Relaxed point defects in Pd2Ge (P-62m)

Each is one defect in a periodic cell, named by the atoms that it adds and removes. Nearby atoms may have rearranged, and its site needn't be the most stable one. Unless it was free, the lattice is the bulk crystal's, which may come from another functional.

One interstitial O atom (Ge27OPd54), relaxed in r2SCAN with the lattice free:
82
Lattice="0 0.0001 -10.5722 -0.0017 -11.5838 -0.0001 -10.037 5.7904 0" pbc="T T T"
Pd -4.698 -8.065 -10.556
Pd -7.398 -5.775 -10.569
Ge -6.7 0.005 -10.559
Ge -10.01 5.769 -10.558
Pd -1.308 -9.318 -10.521
Ge -3.393 -5.791 -10.541
Pd -4.77 -3.552 -10.548
Pd -7.993 -2.297 -10.548
Pd -4.073 -0.014 -10.539
Ge -3.341 -9.656 -8.806
Pd -2.443 -7.329 -8.805
Pd -5.153 -5.809 -8.805
Pd -9.145 -4.262 -8.805
Pd -2.481 -4.228 -8.805
Ge -6.707 -3.869 -8.805
Ge -0.018 -3.856 -8.805
Ge -10.025 -1.92 -8.805
Ge -3.37 -1.937 -8.805
Pd -5.819 -1.534 -8.805
Pd -8.493 0.032 -8.805
Pd -1.78 -0.039 -8.805
Pd -5.794 1.539 -8.805
Ge -6.7 3.855 -8.805
Pd -9.14 4.221 -8.805
Pd -1.308 -9.318 -7.09
Pd -4.698 -8.065 -7.055
Ge -3.393 -5.792 -7.07
Pd -4.77 -3.552 -7.063
Pd -7.993 -2.297 -7.063
Ge -6.7 0.005 -7.052
Pd -4.073 -0.014 -7.072
Ge -10.01 5.769 -7.053
Pd -7.398 -5.775 -7.042
Pd -0.727 -5.743 -7.02
Pd -1.291 -2.302 -7.001
Pd -7.927 2.325 -7.008
Ge -10.031 -1.969 -5.455
Pd -2.488 -7.339 -5.363
Ge -3.394 -1.912 -5.433
Pd -1.781 0.041 -5.354
Ge -10.005 1.939 -5.355
Ge -3.339 -9.651 -5.307
Ge -6.658 -7.725 -5.289
Pd -9.16 -4.258 -5.273
Pd -2.531 -4.264 -5.348
Pd -5.827 -1.555 -5.293
Pd -8.47 0.013 -5.294
Pd -5.748 1.5 -5.289
Pd -9.148 4.252 -5.252
Pd -5.132 -5.796 -5.241
Ge -6.709 -3.874 -5.204
Pd -1.381 -9.305 -3.519
Pd -4.587 -8.11 -3.519
Pd -0.622 -6.379 -3.519
Pd -7.435 -5.814 -3.519
Ge -3.286 -5.841 -3.519
O -0.53 -3.985 -3.519
Pd -4.642 -3.497 -3.519
Pd -8.037 -2.262 -3.519
Pd -1.785 -2.073 -3.519
Pd -4.032 -0.099 -3.519
Ge -6.687 -0.004 -3.519
Ge -0.081 0.005 -3.519
Pd -7.745 2.409 -3.519
Pd -5.132 -5.796 -1.798
Pd -9.16 -4.258 -1.765
Ge -6.709 -3.874 -1.835
Pd -5.748 1.5 -1.75
Pd -9.148 4.252 -1.787
Ge -3.339 -9.651 -1.732
Ge -6.658 -7.725 -1.75
Pd -2.488 -7.339 -1.676
Pd -2.531 -4.264 -1.691
Pd -5.827 -1.555 -1.745
Pd -8.47 0.013 -1.744
Pd -1.781 0.041 -1.685
Ge -10.005 1.939 -1.684
Ge -10.031 -1.969 -1.584
Ge -3.394 -1.912 -1.606
Pd -0.727 -5.743 -0.019
Pd -1.291 -2.302 -0.037
Pd -7.927 2.325 -0.031
